Relaxed structures from a DFT study of Ru(C2H5)(CO) adsorbed on Ru(0001)

They can include metastable forms and reference structures, such as a clean host or a free molecule. Learned potentials proposed many of the starting structures, and made any amorphous part.

A slab (C3H5ORu65), relaxed in rev-vdW-DF2 with the first 32 atoms held:
74
Lattice="10.8425 0 0 -5.4212 9.3898 0 0 0 25" pbc="T T F"
Ru 0 1.565 6
Ru 2.711 1.565 6
Ru 5.421 1.565 6
Ru 8.132 1.565 6
Ru -1.355 3.912 6
Ru 1.355 3.912 6
Ru 4.066 3.912 6
Ru 6.777 3.912 6
Ru -2.711 6.26 6
Ru 0 6.26 6
Ru 2.711 6.26 6
Ru 5.421 6.26 6
Ru -4.066 8.607 6
Ru -1.355 8.607 6
Ru 1.355 8.607 6
Ru 4.066 8.607 6
Ru 1.355 0.783 8.138
Ru 4.066 0.783 8.138
Ru 6.777 0.783 8.138
Ru 9.487 0.783 8.138
Ru 0 3.13 8.138
Ru 2.711 3.13 8.138
Ru 5.421 3.13 8.138
Ru 8.132 3.13 8.138
Ru -1.355 5.477 8.138
Ru 1.355 5.477 8.138
Ru 4.066 5.477 8.138
Ru 6.777 5.477 8.138
Ru -2.711 7.825 8.138
Ru 0 7.825 8.138
Ru 2.711 7.825 8.138
Ru 5.421 7.825 8.138
Ru 6.79 3.912 10.246
Ru -1.345 8.597 10.245
Ru 0.004 1.561 10.275
Ru 2.723 1.558 10.277
Ru 5.415 1.569 10.252
Ru 8.132 1.561 10.265
Ru -1.343 3.91 10.278
Ru 1.358 3.911 10.279
Ru 4.075 3.909 10.27
Ru -2.71 6.259 10.266
Ru 0.007 6.251 10.277
Ru 2.716 6.259 10.275
Ru 5.427 6.255 10.265
Ru -4.058 8.605 10.267
Ru 1.359 8.609 10.265
Ru 4.07 8.606 10.264
Ru 1.343 0.774 12.336
Ru 9.5 0.782 12.33
Ru 0.002 3.12 12.333
Ru 8.16 3.148 12.329
Ru -1.364 5.482 12.33
Ru 1.363 5.484 12.333
Ru 4.067 5.493 12.333
Ru 6.769 5.457 12.331
Ru -2.695 7.843 12.331
Ru -0.003 7.791 12.329
Ru 2.718 7.811 12.33
Ru 5.421 7.822 12.328
Ru 3.953 0.711 12.387
Ru 6.819 0.756 12.409
Ru 2.703 3.129 12.355
Ru 5.43 3.254 12.382
Ru 5.029 1.854 14.249
C 6.745 0.731 14.425
H 2.984 3.424 15.246
O 7.256 0.31 15.413
C 3.629 2.599 15.572
H 3.03 1.756 15.946
H 5.812 2.642 16.007
C 4.81 3.001 16.427
H 4.936 4.089 16.49
H 4.802 2.545 17.427

A slab (C3H5ORu65), relaxed in rev-vdW-DF2 with the first 32 atoms held:
74
Lattice="10.8425 0 0 -5.4212 9.3898 0 0 0 25" pbc="T T F"
Ru 0 1.565 6
Ru 2.711 1.565 6
Ru 5.421 1.565 6
Ru 8.132 1.565 6
Ru -1.355 3.912 6
Ru 1.355 3.912 6
Ru 4.066 3.912 6
Ru 6.777 3.912 6
Ru -2.711 6.26 6
Ru 0 6.26 6
Ru 2.711 6.26 6
Ru 5.421 6.26 6
Ru -4.066 8.607 6
Ru -1.355 8.607 6
Ru 1.355 8.607 6
Ru 4.066 8.607 6
Ru 1.355 0.783 8.138
Ru 4.066 0.783 8.138
Ru 6.777 0.783 8.138
Ru 9.487 0.783 8.138
Ru 0 3.13 8.138
Ru 2.711 3.13 8.138
Ru 5.421 3.13 8.138
Ru 8.132 3.13 8.138
Ru -1.355 5.477 8.138
Ru 1.355 5.477 8.138
Ru 4.066 5.477 8.138
Ru 6.777 5.477 8.138
Ru -2.711 7.825 8.138
Ru 0 7.825 8.138
Ru 2.711 7.825 8.138
Ru 5.421 7.825 8.138
Ru -4.059 8.594 10.246
Ru -1.351 8.599 10.24
Ru 0.005 1.561 10.268
Ru 2.721 1.557 10.255
Ru 5.411 1.556 10.285
Ru 8.132 1.569 10.27
Ru -1.351 3.905 10.281
Ru 1.36 3.916 10.271
Ru 4.087 3.915 10.253
Ru 6.788 3.914 10.281
Ru -2.707 6.251 10.283
Ru 0.002 6.258 10.27
Ru 2.716 6.256 10.268
Ru 5.422 6.262 10.267
Ru 1.355 8.609 10.271
Ru 4.074 8.607 10.265
Ru 6.798 0.76 12.334
Ru 9.472 0.779 12.331
Ru 8.148 3.128 12.333
Ru -1.349 5.48 12.333
Ru 1.35 5.503 12.332
Ru 4.052 5.487 12.325
Ru 6.769 5.499 12.329
Ru -2.702 7.81 12.326
Ru 2.715 7.832 12.323
Ru 5.439 7.847 12.329
Ru -0.009 7.852 12.329
Ru 1.267 0.734 12.355
Ru 4.076 0.759 12.426
Ru 0.037 3.113 12.376
Ru 5.466 3.153 12.375
Ru 2.677 3.263 12.363
C 4.123 2.091 13.989
Ru 2.167 1.828 14.304
O 5.013 2.693 14.6
H -0.124 1.746 15.696
C 0.878 2.146 15.881
H 2.702 0.882 15.969
H 0.858 3.202 16.172
C 1.823 1.254 16.635
H 1.374 0.307 16.961
H 2.353 1.751 17.456

A slab (C3H5ORu65), relaxed in rev-vdW-DF2 with the first 32 atoms held:
74
Lattice="10.8425 0 0 -5.4212 9.3898 0 0 0 25" pbc="T T F"
Ru 0 1.565 6
Ru 2.711 1.565 6
Ru 5.421 1.565 6
Ru 8.132 1.565 6
Ru -1.355 3.912 6
Ru 1.355 3.912 6
Ru 4.066 3.912 6
Ru 6.777 3.912 6
Ru -2.711 6.26 6
Ru 0 6.26 6
Ru 2.711 6.26 6
Ru 5.421 6.26 6
Ru -4.066 8.607 6
Ru -1.355 8.607 6
Ru 1.355 8.607 6
Ru 4.066 8.607 6
Ru 1.355 0.783 8.138
Ru 4.066 0.783 8.138
Ru 6.777 0.783 8.138
Ru 9.487 0.783 8.138
Ru 0 3.13 8.138
Ru 2.711 3.13 8.138
Ru 5.421 3.13 8.138
Ru 8.132 3.13 8.138
Ru -1.355 5.477 8.138
Ru 1.355 5.477 8.138
Ru 4.066 5.477 8.138
Ru 6.777 5.477 8.138
Ru -2.711 7.825 8.138
Ru 0 7.825 8.138
Ru 2.711 7.825 8.138
Ru 5.421 7.825 8.138
Ru 0.003 1.566 10.259
Ru 2.714 1.554 10.251
Ru 5.422 1.562 10.266
Ru 8.139 1.562 10.264
Ru -1.346 3.905 10.263
Ru 1.374 3.915 10.255
Ru 4.063 3.905 10.277
Ru 6.786 3.909 10.274
Ru -2.71 6.259 10.278
Ru 0.003 6.258 10.251
Ru 2.708 6.256 10.274
Ru 5.434 6.26 10.277
Ru -4.063 8.598 10.278
Ru -1.343 8.606 10.274
Ru 1.357 8.601 10.266
Ru 4.075 8.605 10.274
Ru 1.358 0.75 12.327
Ru 4.053 0.806 12.335
Ru 6.781 0.783 12.328
Ru 9.477 0.762 12.329
Ru 5.434 3.123 12.33
Ru 8.113 3.128 12.329
Ru -1.379 5.49 12.328
Ru 4.082 5.491 12.349
Ru 6.787 5.468 12.329
Ru -2.7 7.831 12.33
Ru 0.016 7.801 12.337
Ru 2.712 7.846 12.333
Ru 5.424 7.831 12.332
Ru -0.057 3.093 12.408
Ru 2.813 3.077 12.399
Ru 1.368 5.594 12.405
Ru 1.759 4.143 14.256
C -0.05 3.138 14.387
H 4.356 6.274 15.22
O -0.529 2.89 15.446
H 5.038 4.634 15.352
C 2.918 4.756 15.825
C 4.317 5.336 15.798
H 2.185 5.453 16.287
H 2.88 3.792 16.382
H 4.67 5.569 16.819

A slab (C3H5ORu65), relaxed in rev-vdW-DF2 with the first 32 atoms held:
74
Lattice="10.8425 0 0 -5.4212 9.3898 0 0 0 25" pbc="T T F"
Ru 0 1.565 6
Ru 2.711 1.565 6
Ru 5.421 1.565 6
Ru 8.132 1.565 6
Ru -1.355 3.912 6
Ru 1.355 3.912 6
Ru 4.066 3.912 6
Ru 6.777 3.912 6
Ru -2.711 6.26 6
Ru 0 6.26 6
Ru 2.711 6.26 6
Ru 5.421 6.26 6
Ru -4.066 8.607 6
Ru -1.355 8.607 6
Ru 1.355 8.607 6
Ru 4.066 8.607 6
Ru 1.355 0.783 8.138
Ru 4.066 0.783 8.138
Ru 6.777 0.783 8.138
Ru 9.487 0.783 8.138
Ru 0 3.13 8.138
Ru 2.711 3.13 8.138
Ru 5.421 3.13 8.138
Ru 8.132 3.13 8.138
Ru -1.355 5.477 8.138
Ru 1.355 5.477 8.138
Ru 4.066 5.477 8.138
Ru 6.777 5.477 8.138
Ru -2.711 7.825 8.138
Ru 0 7.825 8.138
Ru 2.711 7.825 8.138
Ru 5.421 7.825 8.138
Ru -2.711 6.26 10.249
Ru 2.723 6.267 10.248
Ru 0.006 1.556 10.28
Ru 2.718 1.558 10.276
Ru 5.426 1.559 10.266
Ru 8.138 1.557 10.274
Ru -1.352 3.911 10.269
Ru 1.359 3.918 10.28
Ru 4.07 3.912 10.267
Ru 6.782 3.912 10.265
Ru 0.007 6.244 10.253
Ru 5.429 6.25 10.271
Ru -4.064 8.608 10.279
Ru -1.343 8.601 10.264
Ru 1.355 8.602 10.262
Ru 4.077 8.61 10.278
Ru 1.366 0.785 12.332
Ru 4.062 0.792 12.33
Ru 6.787 0.796 12.33
Ru 9.485 0.779 12.335
Ru 2.721 3.123 12.333
Ru 5.425 3.125 12.328
Ru 8.117 3.119 12.332
Ru 4.041 5.478 12.334
Ru 6.801 5.475 12.335
Ru -2.731 7.837 12.328
Ru 2.741 7.837 12.327
Ru 5.422 7.81 12.332
Ru 0.003 3.113 12.354
Ru -1.459 5.416 12.384
Ru 1.465 5.412 12.384
Ru 0.005 7.879 12.416
Ru -0.056 5.785 14.253
C 0.032 7.833 14.43
H -0.314 3.228 15.263
O 0.12 8.48 15.423
C 0.02 4.219 15.593
H 1.04 4.173 16.001
H -1.214 6.031 15.98
H -1.97 4.513 16.448
C -0.986 4.999 16.414
H -0.63 5.242 17.424

A slab (C3H5ORu65), relaxed in rev-vdW-DF2 with the first 32 atoms held:
74
Lattice="10.8425 0 0 -5.4212 9.3898 0 0 0 25" pbc="T T F"
Ru 0 1.565 6
Ru 2.711 1.565 6
Ru 5.421 1.565 6
Ru 8.132 1.565 6
Ru -1.355 3.912 6
Ru 1.355 3.912 6
Ru 4.066 3.912 6
Ru 6.777 3.912 6
Ru -2.711 6.26 6
Ru 0 6.26 6
Ru 2.711 6.26 6
Ru 5.421 6.26 6
Ru -4.066 8.607 6
Ru -1.355 8.607 6
Ru 1.355 8.607 6
Ru 4.066 8.607 6
Ru 1.355 0.783 8.138
Ru 4.066 0.783 8.138
Ru 6.777 0.783 8.138
Ru 9.487 0.783 8.138
Ru 0 3.13 8.138
Ru 2.711 3.13 8.138
Ru 5.421 3.13 8.138
Ru 8.132 3.13 8.138
Ru -1.355 5.477 8.138
Ru 1.355 5.477 8.138
Ru 4.066 5.477 8.138
Ru 6.777 5.477 8.138
Ru -2.711 7.825 8.138
Ru 0 7.825 8.138
Ru 2.711 7.825 8.138
Ru 5.421 7.825 8.138
Ru 0.005 1.568 10.269
Ru 2.713 1.56 10.265
Ru 5.426 1.556 10.267
Ru 8.143 1.559 10.263
Ru -1.356 3.915 10.255
Ru 1.364 3.917 10.258
Ru 4.072 3.906 10.273
Ru 6.78 3.907 10.274
Ru 0.008 6.245 10.269
Ru -2.719 6.264 10.253
Ru 2.73 6.266 10.253
Ru 5.429 6.253 10.264
Ru -4.065 8.613 10.284
Ru -1.341 8.6 10.273
Ru 1.352 8.601 10.269
Ru 4.079 8.615 10.284
Ru 1.374 0.77 12.331
Ru 4.081 0.755 12.333
Ru 6.766 0.756 12.333
Ru 9.477 0.766 12.335
Ru 2.734 3.123 12.333
Ru 5.424 3.116 12.324
Ru 8.109 3.12 12.333
Ru 4.063 5.48 12.334
Ru 6.783 5.475 12.335
Ru -2.721 7.834 12.326
Ru 2.732 7.837 12.324
Ru 5.422 7.813 12.334
Ru -1.512 5.423 12.367
Ru 1.514 5.428 12.368
Ru 0.002 7.898 12.385
Ru -0.003 3.116 12.538
Ru 0.002 5.894 14.114
C 0 2.736 14.372
O 0.002 2.474 15.509
C 0.009 7.401 15.533
H -0.909 7.997 15.541
H 0.902 8.034 15.509
H 0.064 5.213 15.972
C 0.049 6.246 16.499
H -0.844 6.16 17.13
H 0.966 6.2 17.1
